Relaxed structures: C2/m Ni3Sn4(001) on I-42d AgGaTe2(103)

3 cells of Ni3Sn4(001) on 1 of AgGaTe2(103), with [110] along [010]; the film is strained by +1.1% and −4.5% in the plane and +2.2% along its normal. The learned potential PET-MAD placed the film on the substrate, for up to three pairs of terminations. DFT then relaxed up to 6 Å on each side of the interface, with the rest of the substrate held and the rest of the film rigid, and the same atoms of each slab alone.

The interface (14 Ag, 14 Ga, 27 Ni, 36 Sn and 28 Te atoms), relaxed in r2SCAN+rVV10:
119
Lattice="6.3196 0 0 -3.1598 11.2369 0 0 0 51.2" pbc="T T F"
Te 1.015 3.816 6.585
Te -1.675 10.644 7.178
Ag 2.974 5.353 7.414
Ag 2.562 1.885 7.827
Ga -0.43 9.004 8.572
Te -1.375 6.569 8.707
Ga 0.077 4.318 8.927
Te 4.76 2.287 9.452
Ag 0.312 0.142 9.59
Te 1.521 9.314 10.252
Ag 3.053 7.042 10.716
Te 1.569 4.751 11.068
Ga 3.209 2.735 11.523
Te 1.692 0.626 11.962
Ga 0 9.72 12.386
Te -1.58 7.672 12.87
Ag 0 5.434 13.234
Te 4.628 3.292 13.658
Ag 0 1.149 14.082
Te 1.58 10.149 14.447
Ga 3.16 8.1 14.931
Te 1.692 5.957 15.355
Ga 3.16 3.814 15.779
Te 1.58 1.766 16.263
Ag 0 10.766 16.628
Te -1.692 8.623 17.052
Ag 0 6.48 17.476
Te 4.74 4.243 17.84
Ga 0 2.195 18.324
Te 4.852 0.052 18.748
Ga 3.16 9.146 19.173
Te 1.58 7.097 19.657
Ag 3.16 4.86 20.021
Te 1.468 2.717 20.445
Ag 3.16 0.575 20.869
Te -1.58 9.574 21.233
Ga 0 7.526 21.718
Te -1.468 5.383 22.142
Ga 0 3.24 22.566
Te 4.74 1.192 23.05
Ag 3.16 10.191 23.414
Te 1.468 8.049 23.839
Ag 3.16 5.906 24.263
Te 1.588 3.666 24.588
Ga 3.13 1.602 25.083
Te -1.408 10.644 25.517
Ga 0.053 8.475 26.059
Te -1.719 6.63 26.498
Ag -0.186 4.374 26.556
Te 4.585 2.19 27.153
Ag 2.879 11.098 27.325
Te 1.655 8.839 28.23
Te 1.577 5.018 28.618
Ga 3.687 7.052 29.032
Ga 3.112 2.968 29.244
Te 1.432 0.719 29.426
Sn -0.245 4.928 30.962
Sn 0.581 8.669 31.026
Sn 5.089 1.166 31.09
Ni -1.496 7.194 31.098
Ni 4.037 3.464 31.315
Ni -0.343 11.055 31.283
Sn -2.424 9.509 31.797
Sn 2.858 5.781 31.862
Sn 1.924 2.235 31.976
Ni 0.652 6.628 32.659
Ni 1.702 10.341 32.657
Ni -0.295 2.912 32.788
Sn -1.534 7.353 33.728
Sn -0.476 11.085 33.795
Sn 3.84 3.655 33.856
Sn 5.89 0.819 34.323
Sn 1.651 8.32 34.319
Sn 0.642 4.636 34.372
Ni -2.515 9.687 34.517
Ni 1.721 2.228 34.577
Ni 2.785 5.973 34.567
Ni 1.598 0.229 36.178
Ni 2.651 3.975 36.178
Ni 3.704 7.72 36.178
Sn 3.797 1.584 36.277
Sn -1.47 5.33 36.277
Sn -0.417 9.075 36.277
Sn 0.635 2.561 36.95
Sn 1.688 6.307 36.95
Sn 2.742 10.052 36.95
Ni 4.748 3.312 37.899
Ni -0.518 7.058 37.899
Ni 0.535 10.803 37.899
Sn 1.49 0.322 38.847
Sn 2.544 4.067 38.847
Sn 3.597 7.813 38.847
Sn 4.648 1.298 39.519
Sn -0.618 5.043 39.519
Sn 0.435 8.789 39.519
Ni 0.526 2.654 39.618
Ni 1.58 6.399 39.618
Ni 2.633 10.145 39.618
Ni 0.37 0.665 41.281
Ni 1.423 4.411 41.281
Ni 2.477 8.157 41.281
Sn 2.529 2.034 41.441
Sn 3.582 5.78 41.441
Sn -1.684 9.525 41.441
Sn -0.604 2.995 42.003
Sn 0.449 6.741 42.003
Sn 1.502 10.487 42.003
Ni 2.429 0.008 43.023
Ni 3.482 3.753 43.023
Ni -1.784 7.499 43.023
Sn 0.274 0.767 44.086
Sn 1.328 4.513 44.086
Sn 2.381 8.258 44.086
Ni -0.754 3.104 44.468
Ni 0.299 6.85 44.468
Ni 1.352 10.595 44.468
Sn 3.472 1.701 44.616
Sn 4.526 5.446 44.616
Sn -0.741 9.192 44.616

The slab of I-42d AgGaTe2(103) alone (14 Ag, 14 Ga and 28 Te atoms), relaxed in r2SCAN+rVV10:
56
Lattice="6.3196 0 0 -3.1598 11.2369 0 0 0 38.4" pbc="T T F"
Te 1.015 3.816 7.405
Te -1.675 10.644 7.999
Ag 2.974 5.353 8.235
Ag 2.562 1.885 8.648
Ga -0.43 9.004 9.393
Te -1.375 6.569 9.528
Ga 0.077 4.318 9.748
Te 4.76 2.287 10.273
Ag 0.312 0.142 10.411
Te 1.521 9.314 11.073
Ag 3.053 7.042 11.537
Te 1.569 4.751 11.889
Ga 3.209 2.735 12.344
Te 1.692 0.626 12.782
Ga 0 9.72 13.206
Te -1.58 7.672 13.691
Ag 0 5.434 14.055
Te 4.628 3.292 14.479
Ag 0 1.149 14.903
Te 1.58 10.149 15.267
Ga 3.16 8.1 15.752
Te 1.692 5.957 16.176
Ga 3.16 3.814 16.6
Te 1.58 1.766 17.084
Ag 0 10.766 17.448
Te -1.692 8.623 17.872
Ag 0 6.48 18.297
Te 4.74 4.243 18.661
Ga 0 2.195 19.145
Te 4.852 0.052 19.569
Ga 3.16 9.146 19.993
Te 1.58 7.097 20.478
Ag 3.16 4.86 20.842
Te 1.468 2.717 21.266
Ag 3.16 0.575 21.69
Te -1.58 9.574 22.054
Ga 0 7.526 22.538
Te -1.468 5.383 22.963
Ga 0 3.24 23.387
Te 4.74 1.192 23.871
Ag 3.16 10.191 24.235
Te 1.468 8.049 24.659
Ag 3.16 5.906 25.084
Te 1.567 3.663 25.484
Ga 3.187 1.63 25.933
Te -1.503 10.753 26.365
Ga 0.028 8.68 26.788
Te -1.448 6.476 27.2
Ag 0.082 4.206 27.813
Te 4.651 2.046 28.068
Ga 2.788 6.756 28.656
Ag -2.957 11.108 28.712
Te 1.514 8.97 28.939
Ga 2.616 2.41 29.65
Te 1.712 4.845 29.989
Te 1.418 0.75 30.989

The strained slab of C2/m Ni3Sn4(001) alone (27 Ni and 36 Sn atoms), relaxed in r2SCAN+rVV10:
63
Lattice="6.3196 0 0 -3.1598 11.2369 0 0 0 26.88" pbc="T T F"
Sn 4.998 1.152 6.713
Sn -0.267 4.898 6.713
Sn 0.787 8.643 6.713
Ni 3.939 3.497 6.879
Ni -1.327 7.242 6.879
Ni -0.274 10.987 6.879
Sn 1.846 2.093 7.291
Sn 2.899 5.84 7.29
Sn -2.368 9.585 7.29
Ni -0.327 2.86 8.325
Ni 0.726 6.606 8.325
Ni 1.78 10.352 8.326
Sn 3.769 3.615 9.339
Sn -1.497 7.36 9.339
Sn -0.444 11.106 9.339
Sn 5.907 0.829 9.902
Sn 0.641 4.574 9.902
Sn 1.694 8.32 9.902
Ni 1.74 2.199 10.052
Ni 2.793 5.945 10.052
Ni -2.474 9.691 10.052
Ni 1.6 0.21 11.72
Ni 2.654 3.956 11.72
Ni 3.707 7.702 11.72
Sn 3.799 1.566 11.819
Sn -1.467 5.311 11.819
Sn -0.414 9.057 11.819
Sn 0.638 2.542 12.493
Sn 1.691 6.288 12.493
Sn 2.744 10.034 12.493
Ni 4.751 3.293 13.441
Ni -0.516 7.039 13.441
Ni 0.538 10.785 13.441
Sn 1.493 0.303 14.389
Sn 2.547 4.049 14.389
Sn 3.6 7.794 14.389
Sn 4.651 1.279 15.061
Sn -0.615 5.025 15.061
Sn 0.438 8.77 15.061
Ni 0.529 2.635 15.161
Ni 1.582 6.381 15.161
Ni 2.636 10.127 15.161
Ni 0.373 0.647 16.824
Ni 1.426 4.393 16.824
Ni 2.479 8.138 16.824
Sn 2.532 2.016 16.984
Sn 3.585 5.761 16.984
Sn -1.681 9.507 16.984
Sn -0.601 2.977 17.545
Sn 0.452 6.722 17.545
Sn 1.505 10.468 17.545
Ni 3.485 3.735 18.565
Ni -1.781 7.48 18.565
Ni -0.728 11.226 18.565
Sn 0.277 0.748 19.628
Sn 1.33 4.494 19.628
Sn 2.384 8.24 19.628
Ni -0.752 3.086 20.011
Ni 0.301 6.831 20.011
Ni 1.355 10.577 20.011
Sn 3.475 1.682 20.158
Sn 4.528 5.428 20.158
Sn -0.738 9.173 20.158

The interface (14 Ag, 14 Ga, 27 Ni, 36 Sn and 28 Te atoms), relaxed in r2SCAN+rVV10:
119
Lattice="6.3196 0 0 -3.1598 11.2369 0 0 0 51.84" pbc="T T F"
Te 4.617 5.268 6.82
Te 4.864 1.165 7.8
Ga -0.509 3.585 8.147
Te 1.492 8.269 8.869
Ag 3.329 6.118 9.092
Ga 2.787 10.475 9.124
Te 1.505 3.96 9.749
Ag 3.229 1.78 10.002
Te -1.46 10.763 10.61
Ga 0.016 8.566 11.02
Te -1.511 6.491 11.434
Ga 0.024 4.383 11.877
Te 4.727 2.345 12.32
Ag 0 0.103 12.724
Te 1.468 9.197 13.148
Ag 3.16 7.055 13.573
Te 1.58 4.817 13.937
Ga 3.16 2.769 14.421
Te 1.692 0.626 14.845
Ga 0 9.72 15.269
Te -1.58 7.672 15.753
Ag 0 5.434 16.118
Te 4.628 3.292 16.542
Ag 0 1.149 16.966
Te 1.58 10.149 17.33
Ga 3.16 8.1 17.814
Te 1.692 5.957 18.239
Ga 3.16 3.814 18.663
Te 1.58 1.766 19.147
Ag 0 10.766 19.511
Te -1.692 8.623 19.935
Ag 0 6.48 20.36
Te 4.74 4.243 20.724
Ga 0 2.195 21.208
Te 4.852 0.052 21.632
Ga 3.16 9.146 22.056
Te 1.58 7.097 22.541
Ag 3.16 4.86 22.905
Te 1.468 2.717 23.329
Ag 3.16 0.575 23.753
Te -1.58 9.574 24.117
Ga 0 7.526 24.601
Te -1.468 5.383 25.026
Ga -0.099 3.192 25.376
Te 4.804 1.027 25.905
Ag 3.328 10.083 26.487
Te 1.486 8.036 26.754
Te 1.667 3.663 27.232
Ag 3.301 6.016 27.227
Ga 3.03 1.503 27.791
Te -1.38 10.607 28.726
Ga 0.542 8.707 29.196
Ag 0.235 4.542 29.348
Te -1.399 6.733 29.387
Te 4.372 2.641 29.708
Ag 5.546 0.111 29.975
Sn 2.472 8.977 31.348
Ni -1.688 10.52 31.446
Sn 1.684 5.408 31.525
Ni 2.803 3.072 31.623
Ni 3.791 6.829 31.61
Sn 0.689 1.726 31.714
Sn 3.568 0.582 32.251
Sn -0.54 8.299 32.3
Sn 4.79 4.561 32.378
Ni 2.661 11.139 33.083
Ni 0.683 3.743 33.206
Ni 1.661 7.418 33.155
Sn 2.871 2.958 34.197
Sn 3.867 6.732 34.21
Sn -1.488 10.44 34.193
Sn -0.379 1.974 34.776
Sn 0.695 5.757 34.813
Sn 1.716 9.475 34.771
Ni 3.764 0.606 34.924
Ni 4.864 4.377 35.011
Ni -0.441 8.13 34.973
Ni 3.912 2.611 36.612
Ni -1.354 6.357 36.612
Ni -0.301 10.103 36.612
Sn 1.713 1.256 36.712
Sn 2.766 5.002 36.712
Sn 3.82 8.748 36.712
Sn 4.875 0.28 37.385
Sn -0.392 4.025 37.385
Sn 0.661 7.771 37.385
Ni 1.815 3.274 38.334
Ni 2.868 7.02 38.334
Ni -2.398 10.765 38.334
Sn 4.019 2.519 39.282
Sn -1.247 6.264 39.282
Sn -0.194 10.01 39.282
Sn 0.861 1.543 39.954
Sn 1.914 5.288 39.954
Sn 2.968 9.034 39.954
Ni 4.983 0.187 40.053
Ni -0.283 3.932 40.053
Ni 0.77 7.678 40.053
Ni 5.14 2.175 41.716
Ni -0.127 5.921 41.716
Ni 0.927 9.666 41.716
Sn 2.981 0.806 41.876
Sn 4.034 4.552 41.876
Sn -1.232 8.297 41.876
Sn 0.847 3.591 42.438
Sn 1.901 7.336 42.438
Sn 2.954 11.082 42.438
Ni 3.081 2.833 43.457
Ni 4.134 6.578 43.457
Ni -1.133 10.324 43.457
Sn 5.235 2.074 44.521
Sn -0.031 5.819 44.521
Sn 1.022 9.565 44.521
Ni 0.998 3.482 44.903
Ni 2.051 7.228 44.903
Ni 3.104 10.973 44.903
Sn 2.037 1.14 45.051
Sn 3.091 4.885 45.051
Sn -2.176 8.631 45.051

The slab of I-42d AgGaTe2(103) alone (14 Ag, 14 Ga and 28 Te atoms), relaxed in r2SCAN+rVV10:
56
Lattice="6.3196 0 0 -3.1598 11.2369 0 0 0 38.4" pbc="T T F"
Te 4.617 5.268 7.41
Te 4.864 1.165 8.391
Ga -0.509 3.585 8.737
Te 1.492 8.269 9.459
Ag 3.329 6.118 9.682
Ga 2.787 10.475 9.714
Te 1.505 3.96 10.339
Ag 3.229 1.78 10.592
Te -1.46 10.763 11.2
Ga 0.016 8.566 11.61
Te -1.511 6.491 12.025
Ga 0.024 4.383 12.467
Te 4.727 2.345 12.91
Ag 0 0.103 13.314
Te 1.468 9.197 13.739
Ag 3.16 7.055 14.163
Te 1.58 4.817 14.527
Ga 3.16 2.769 15.011
Te 1.692 0.626 15.435
Ga 0 9.72 15.859
Te -1.58 7.672 16.344
Ag 0 5.434 16.708
Te 4.628 3.292 17.132
Ag 0 1.149 17.556
Te 1.58 10.149 17.92
Ga 3.16 8.1 18.404
Te 1.692 5.957 18.829
Ga 3.16 3.814 19.253
Te 1.58 1.766 19.737
Ag 0 10.766 20.101
Te -1.692 8.623 20.525
Ag 0 6.48 20.95
Te 4.74 4.243 21.314
Ga 0 2.195 21.798
Te 4.852 0.052 22.222
Ga 3.16 9.146 22.646
Te 1.58 7.097 23.131
Ag 3.16 4.86 23.495
Te 1.468 2.717 23.919
Ag 3.16 0.575 24.343
Te -1.58 9.574 24.707
Ga 0 7.526 25.192
Te -1.468 5.383 25.616
Ga 0.049 3.271 26.057
Te 4.736 1.253 26.51
Ag 3.081 10.206 26.885
Te 1.523 7.931 27.323
Ag 3.492 5.832 27.993
Te 1.587 3.716 28.135
Ga 3.251 1.695 28.647
Te -1.359 10.678 28.899
Ga -0.442 8.243 28.974
Ag -0.635 4.144 29.724
Ag -0.173 0.617 30.192
Te -1.679 6.612 30.376
Te 4.202 2.183 30.975
